Relaxed structures from a DFT study of B on Ga's site next to P on N's site in GaN (P63mc)

They can include metastable forms and reference structures, such as a clean host or a free molecule. Learned potentials proposed many of the starting structures, and made any amorphous part.

A periodic cell (BGa77N77P), relaxed in HSE06:
156
Lattice="11.1469 -2.7582 5.178 -1.5924 -8.2745 10.356 6.3697 -5.5163 -10.356" pbc="T T T"
N 7.958 -6.48 -8.352
Ga 6.356 -7.375 -7.74
N 6.363 -7.373 -5.793
N 9.564 -7.354 -5.799
N 12.761 -7.347 -5.811
N 4.784 -4.592 -5.847
Ga 6.362 -9.212 -5.156
Ga 9.56 -9.193 -5.173
Ga 4.778 -6.43 -5.184
Ga 7.955 -6.428 -5.201
Ga 11.157 -6.438 -5.17
N 6.347 -9.229 -3.189
N 9.554 -9.195 -3.224
N 12.74 -9.19 -3.221
N 15.932 -9.187 -3.217
N 4.777 -6.441 -3.229
N 7.948 -6.442 -3.236
N 11.14 -6.437 -3.223
N 3.19 -3.686 -3.235
N 6.367 -3.678 -3.235
Ga 7.968 -10.125 -2.586
Ga 11.148 -10.112 -2.588
Ga 14.334 -10.107 -2.589
Ga 6.362 -7.377 -2.589
Ga 9.546 -7.353 -2.596
Ga 12.729 -7.353 -2.583
Ga 15.919 -7.334 -2.633
Ga 4.78 -4.604 -2.595
Ga 7.952 -4.605 -2.589
Ga 4.763 -10.179 -2.534
N 11.13 -4.592 -0.651
P 6.157 -12.752 -0.581
N 8.002 -10.062 -0.635
N 11.155 -10.108 -0.633
N 14.335 -10.115 -0.632
N 3.191 -7.383 -0.635
N 6.351 -7.417 -0.632
N 12.738 -7.352 -0.632
N 9.558 -7.333 -0.642
N 4.791 -4.623 -0.641
N 7.957 -4.611 -0.631
N 3.202 -1.88 -0.642
N 4.693 -10.321 -0.525
Ga 11.18 -11.95 0
Ga 14.348 -11.954 0.014
Ga 6.337 -9.28 0.009
Ga 9.577 -9.156 0.001
Ga 12.746 -9.192 0.002
Ga 4.782 -6.461 -0.002
Ga 7.946 -6.457 -0.001
Ga 11.147 -6.424 -0.003
Ga 14.338 -6.438 -0.013
Ga 3.202 -3.714 -0.002
Ga 6.37 -3.684 0.001
Ga 9.548 -3.673 0.012
Ga 8.102 -11.861 0.065
B 4.563 -11.833 0.086
Ga 1.581 -1.092 0.065
N 4.699 -11.909 1.727
N 1.59 -6.433 1.949
N 4.78 -6.436 1.948
N 11.148 -6.435 1.949
N 9.557 -14.711 1.957
N 11.149 -11.952 1.953
N 14.346 -11.967 1.977
N 7.991 -11.932 2.003
N 3.163 -9.182 1.953
N 6.364 -9.2 1.956
N 9.558 -9.185 1.955
N 12.743 -9.201 1.955
N 7.962 -6.427 1.954
N 3.192 -3.683 1.952
N 6.374 -3.677 1.955
N 9.566 -3.647 1.982
Ga 6.33 -12.855 2.48
Ga 4.755 -10.12 2.542
Ga 9.565 -12.877 2.61
Ga 12.737 -12.87 2.596
Ga 7.965 -10.095 2.607
Ga 11.146 -10.112 2.589
Ga 14.337 -10.123 2.59
Ga 3.186 -7.351 2.579
Ga 6.37 -7.355 2.583
Ga 12.742 -7.359 2.582
Ga 9.555 -7.349 2.588
Ga 1.591 -4.591 2.582
Ga 4.785 -4.6 2.59
Ga 7.974 -4.582 2.595
Ga 11.156 -4.596 2.588
Ga 3.199 -1.849 2.612
Ga 6.379 -1.839 2.591
N 6.339 -12.867 4.47
N 12.707 -12.856 4.544
N 1.598 -10.117 4.528
N 4.774 -10.12 4.506
N 11.138 -10.11 4.543
N 3.201 -7.356 4.526
N 9.537 -7.369 4.538
N 12.743 -7.371 4.538
N 6.379 -7.339 4.536
N 11.12 -4.658 4.539
N 1.594 -4.583 4.534
N 4.788 -4.59 4.544
N 8 -4.545 4.55
N 9.546 -12.876 4.553
N 7.951 -10.11 4.55
N 14.465 -15.456 4.654
Ga 7.933 -11.962 5.143
Ga 1.612 -6.426 5.133
Ga 12.746 -14.681 5.191
Ga 14.308 -11.98 5.187
Ga 4.774 -11.95 5.165
Ga 11.126 -11.944 5.183
Ga 3.187 -9.195 5.162
Ga 6.358 -9.185 5.163
Ga 9.542 -9.199 5.179
Ga 12.742 -9.209 5.173
Ga 11.129 -6.477 5.175
Ga 4.785 -6.43 5.177
Ga 7.971 -6.407 5.172
Ga 6.383 -3.667 5.182
Ga 9.611 -3.61 5.191
N 12.714 -14.702 7.137
N 7.939 -11.963 7.103
N 11.13 -11.949 7.133
N 3.184 -9.196 7.122
N 6.356 -9.189 7.117
N 9.542 -9.196 7.13
N 1.623 -6.427 7.071
N 4.783 -6.434 7.131
N 7.96 -6.426 7.123
N 11.142 -6.444 7.125
Ga -0.008 -7.352 7.55
Ga 7.941 -10.125 7.74
Ga 9.532 -12.87 7.753
Ga 12.726 -12.866 7.762
Ga 1.591 -10.118 7.754
Ga 4.774 -10.114 7.767
Ga 11.142 -10.109 7.755
Ga 3.186 -7.355 7.757
Ga 6.374 -7.354 7.765
Ga 9.547 -7.352 7.754
N 4.777 -10.116 9.724
N 7.942 -10.128 9.689
N 11.149 -10.11 9.707
N 3.226 -7.354 9.716
N 6.392 -7.361 9.725
N 9.555 -7.345 9.698
Ga 11.144 -11.968 10.309
Ga 9.527 -9.188 10.288
Ga 3.182 -9.195 10.359
Ga 6.375 -9.201 10.367
N 11.151 -11.986 12.247
N 9.523 -9.182 12.21
N 6.387 -9.199 12.331
Ga 8.006 -10.074 12.998

A periodic cell (BGa77N77P), relaxed in DD-r2SCAN (18.4% exact exchange):
156
Lattice="11.0986 -2.7462 5.1569 -1.5855 -8.2385 10.3138 6.342 -5.4924 -10.3138" pbc="T T T"
N 7.924 -6.451 -8.314
Ga 6.329 -7.342 -7.705
N 6.336 -7.34 -5.766
N 9.524 -7.321 -5.773
N 12.705 -7.315 -5.785
N 4.764 -4.572 -5.819
Ga 4.759 -6.402 -5.159
Ga 7.922 -6.4 -5.176
Ga 6.336 -9.17 -5.132
Ga 9.519 -9.152 -5.149
Ga 11.109 -6.409 -5.146
N 6.321 -9.188 -3.174
N 9.514 -9.153 -3.208
N 12.686 -9.149 -3.206
N 15.863 -9.147 -3.202
N 4.758 -6.412 -3.213
N 7.915 -6.413 -3.22
N 11.093 -6.408 -3.207
N 3.177 -3.669 -3.219
N 6.34 -3.661 -3.219
Ga 7.935 -10.08 -2.572
Ga 11.101 -10.067 -2.574
Ga 14.273 -10.062 -2.575
Ga 6.335 -7.343 -2.576
Ga 9.505 -7.32 -2.582
Ga 12.675 -7.32 -2.569
Ga 15.85 -7.302 -2.617
Ga 4.76 -4.583 -2.581
Ga 7.919 -4.584 -2.575
Ga 4.743 -10.132 -2.522
P 6.138 -12.699 -0.578
N 11.108 -10.063 -0.628
N 14.274 -10.07 -0.627
N 7.968 -10.017 -0.629
N 6.325 -7.383 -0.627
N 3.178 -7.349 -0.63
N 9.518 -7.3 -0.637
N 12.684 -7.319 -0.627
N 4.771 -4.602 -0.636
N 7.924 -4.589 -0.626
N 11.083 -4.571 -0.646
N 3.189 -1.872 -0.636
N 4.674 -10.269 -0.523
Ga 11.134 -11.897 0.003
Ga 14.287 -11.901 0.017
Ga 6.312 -9.237 0.011
Ga 12.692 -9.151 0.005
Ga 9.537 -9.115 0.005
Ga 4.762 -6.431 0.001
Ga 7.912 -6.428 0.002
Ga 11.1 -6.395 0
Ga 14.277 -6.408 -0.009
Ga 3.189 -3.697 0.001
Ga 6.343 -3.666 0.005
Ga 9.507 -3.657 0.015
B 4.547 -11.782 0.088
Ga 8.069 -11.808 0.069
Ga 1.576 -1.087 0.069
N 4.681 -11.857 1.73
N 11.102 -11.899 1.948
N 3.151 -9.141 1.947
N 9.518 -9.144 1.95
N 1.585 -6.404 1.943
N 4.76 -6.407 1.943
N 7.928 -6.398 1.949
N 11.101 -6.407 1.944
N 3.18 -3.666 1.947
N 6.348 -3.66 1.949
N 9.517 -14.646 1.952
N 7.957 -11.879 1.999
N 14.285 -11.914 1.971
N 6.338 -9.159 1.95
N 12.689 -9.16 1.95
N 9.525 -3.63 1.976
Ga 6.304 -12.799 2.478
Ga 4.736 -10.075 2.536
Ga 9.525 -12.821 2.603
Ga 12.683 -12.813 2.588
Ga 11.099 -10.067 2.582
Ga 14.275 -10.077 2.582
Ga 7.932 -10.05 2.6
Ga 3.174 -7.318 2.572
Ga 6.343 -7.322 2.576
Ga 9.515 -7.316 2.581
Ga 12.688 -7.325 2.575
Ga 1.586 -4.57 2.575
Ga 4.765 -4.579 2.583
Ga 7.94 -4.562 2.588
Ga 11.108 -4.576 2.581
Ga 3.186 -1.84 2.605
Ga 6.352 -1.83 2.584
N 6.313 -12.811 4.456
N 9.505 -12.819 4.538
N 12.653 -12.799 4.528
N 1.593 -10.072 4.512
N 4.754 -10.074 4.491
N 7.918 -10.065 4.535
N 11.09 -10.065 4.527
N 3.188 -7.323 4.511
N 6.352 -7.306 4.52
N 9.496 -7.336 4.522
N 12.689 -7.338 4.523
N 1.588 -4.562 4.518
N 4.768 -4.569 4.528
N 11.072 -4.638 4.524
N 7.965 -4.525 4.534
N 14.398 -15.392 4.635
Ga 4.754 -11.897 5.148
Ga 7.9 -11.909 5.126
Ga 3.174 -9.154 5.145
Ga 6.332 -9.144 5.145
Ga 1.607 -6.397 5.115
Ga 12.691 -14.617 5.173
Ga 11.079 -11.891 5.165
Ga 14.247 -11.925 5.169
Ga 9.501 -9.158 5.162
Ga 12.688 -9.168 5.155
Ga 4.765 -6.401 5.159
Ga 7.937 -6.379 5.154
Ga 11.081 -6.448 5.157
Ga 6.356 -3.651 5.164
Ga 9.569 -3.595 5.173
N 1.617 -6.397 7.044
N 12.661 -14.638 7.11
N 7.906 -11.91 7.077
N 11.083 -11.896 7.107
N 3.171 -9.154 7.096
N 9.502 -9.155 7.104
N 6.329 -9.148 7.091
N 4.763 -6.405 7.105
N 7.926 -6.397 7.097
N 11.095 -6.415 7.099
Ga -0.007 -7.319 7.521
Ga 9.492 -12.813 7.724
Ga 12.672 -12.809 7.733
Ga 1.585 -10.073 7.725
Ga 4.754 -10.069 7.739
Ga 7.908 -10.08 7.712
Ga 11.095 -10.064 7.727
Ga 3.174 -7.321 7.729
Ga 6.348 -7.321 7.737
Ga 9.506 -7.319 7.726
N 4.758 -10.071 9.687
N 7.908 -10.083 9.652
N 11.101 -10.065 9.67
N 3.214 -7.321 9.68
N 6.366 -7.328 9.688
N 9.515 -7.312 9.662
Ga 9.486 -9.147 10.249
Ga 11.097 -11.916 10.27
Ga 3.169 -9.154 10.32
Ga 6.348 -9.16 10.327
N 11.104 -11.933 12.199
N 9.482 -9.141 12.163
N 6.359 -9.158 12.283
Ga 7.971 -10.03 12.947

A periodic cell (BGa77N77P), relaxed in r2SCAN:
156
Lattice="11.1433 -2.7573 5.1844 -1.5919 -8.2718 10.3687 6.3676 -5.5145 -10.3687" pbc="T T T"
N 7.956 -6.477 -8.359
Ga 6.354 -7.372 -7.745
N 4.784 -4.59 -5.851
N 6.362 -7.369 -5.798
N 9.562 -7.35 -5.804
N 12.757 -7.344 -5.817
Ga 6.361 -9.207 -5.158
Ga 9.557 -9.189 -5.176
Ga 4.778 -6.427 -5.186
Ga 7.954 -6.426 -5.203
Ga 11.154 -6.434 -5.172
N 6.347 -9.225 -3.192
N 9.552 -9.19 -3.226
N 12.737 -9.186 -3.224
N 15.927 -9.184 -3.22
N 4.777 -6.438 -3.231
N 7.947 -6.438 -3.238
N 11.138 -6.434 -3.225
N 3.19 -3.684 -3.237
N 6.366 -3.676 -3.237
Ga 7.967 -10.12 -2.585
Ga 11.146 -10.107 -2.587
Ga 14.33 -10.103 -2.588
Ga 6.361 -7.372 -2.588
Ga 9.544 -7.349 -2.595
Ga 12.726 -7.35 -2.582
Ga 15.915 -7.331 -2.63
Ga 4.779 -4.601 -2.594
Ga 7.951 -4.602 -2.588
Ga 4.763 -10.173 -2.535
P 6.164 -12.751 -0.58
N 8 -10.057 -0.634
N 11.153 -10.104 -0.632
N 14.332 -10.11 -0.631
N 3.191 -7.378 -0.634
N 6.351 -7.413 -0.631
N 9.556 -7.329 -0.641
N 12.735 -7.349 -0.631
N 4.79 -4.62 -0.64
N 7.956 -4.608 -0.63
N 11.128 -4.589 -0.65
N 3.202 -1.879 -0.641
N 4.693 -10.314 -0.526
Ga 11.178 -11.945 0.004
Ga 14.344 -11.949 0.018
Ga 6.337 -9.274 0.012
Ga 9.576 -9.152 0.006
Ga 12.743 -9.188 0.006
Ga 4.781 -6.457 0.002
Ga 7.944 -6.454 0.003
Ga 11.145 -6.421 0.001
Ga 14.334 -6.434 -0.009
Ga 3.202 -3.712 0.002
Ga 6.369 -3.681 0.005
Ga 9.546 -3.671 0.016
Ga 8.1 -11.857 0.069
B 4.567 -11.831 0.086
Ga 1.582 -1.09 0.069
N 4.699 -11.905 1.734
N 9.555 -14.705 1.961
N 14.342 -11.962 1.981
N 7.989 -11.927 2.008
N 11.147 -11.947 1.957
N 3.163 -9.178 1.957
N 6.363 -9.196 1.96
N 9.556 -9.181 1.959
N 12.74 -9.197 1.959
N 1.591 -6.429 1.953
N 4.779 -6.433 1.952
N 7.96 -6.424 1.958
N 11.146 -6.432 1.953
N 3.192 -3.681 1.956
N 6.373 -3.674 1.959
N 9.563 -3.645 1.986
Ga 6.329 -12.85 2.491
Ga 9.563 -12.872 2.617
Ga 12.733 -12.864 2.603
Ga 4.755 -10.116 2.551
Ga 7.964 -10.09 2.615
Ga 11.144 -10.108 2.597
Ga 14.333 -10.118 2.597
Ga 6.369 -7.352 2.59
Ga 12.739 -7.355 2.59
Ga 3.186 -7.347 2.586
Ga 9.553 -7.345 2.595
Ga 1.592 -4.589 2.589
Ga 4.784 -4.598 2.598
Ga 7.972 -4.58 2.602
Ga 11.153 -4.594 2.596
Ga 3.199 -1.847 2.619
Ga 6.378 -1.837 2.598
N 6.338 -12.862 4.479
N 1.599 -10.112 4.535
N 4.774 -10.115 4.514
N 3.201 -7.352 4.534
N 9.534 -7.366 4.545
N 12.74 -7.367 4.546
N 6.378 -7.335 4.544
N 11.117 -4.657 4.547
N 1.595 -4.58 4.541
N 9.544 -12.871 4.561
N 12.704 -12.851 4.551
N 7.95 -10.106 4.558
N 11.135 -10.106 4.55
N 4.788 -4.588 4.551
N 7.997 -4.544 4.557
N 14.46 -15.452 4.66
Ga 1.613 -6.423 5.144
Ga 12.742 -14.676 5.202
Ga 7.932 -11.957 5.154
Ga 14.305 -11.974 5.197
Ga 4.774 -11.945 5.175
Ga 11.124 -11.939 5.193
Ga 3.187 -9.191 5.173
Ga 6.357 -9.181 5.174
Ga 9.539 -9.195 5.19
Ga 12.739 -9.205 5.184
Ga 11.126 -6.475 5.185
Ga 4.784 -6.427 5.188
Ga 7.969 -6.404 5.182
Ga 6.381 -3.666 5.193
Ga 9.607 -3.609 5.201
N 12.711 -14.697 7.147
N 7.938 -11.958 7.114
N 11.128 -11.944 7.143
N 3.184 -9.191 7.133
N 6.355 -9.185 7.128
N 9.54 -9.192 7.141
N 1.623 -6.423 7.082
N 4.782 -6.431 7.142
N 7.958 -6.423 7.134
N 11.139 -6.441 7.136
Ga -0.007 -7.349 7.568
Ga 9.531 -12.865 7.766
Ga 12.724 -12.861 7.775
Ga 1.591 -10.114 7.768
Ga 4.773 -10.109 7.781
Ga 7.94 -10.121 7.754
Ga 11.139 -10.105 7.769
Ga 3.186 -7.351 7.771
Ga 6.373 -7.351 7.779
Ga 9.545 -7.348 7.768
N 4.777 -10.111 9.738
N 7.941 -10.124 9.703
N 11.146 -10.106 9.72
N 3.227 -7.35 9.73
N 6.392 -7.357 9.738
N 9.554 -7.342 9.713
Ga 11.142 -11.963 10.326
Ga 9.525 -9.184 10.306
Ga 3.181 -9.191 10.375
Ga 6.374 -9.197 10.383
N 9.521 -9.178 12.228
N 11.148 -11.981 12.264
N 6.385 -9.195 12.347
Ga 8.003 -10.07 13.017
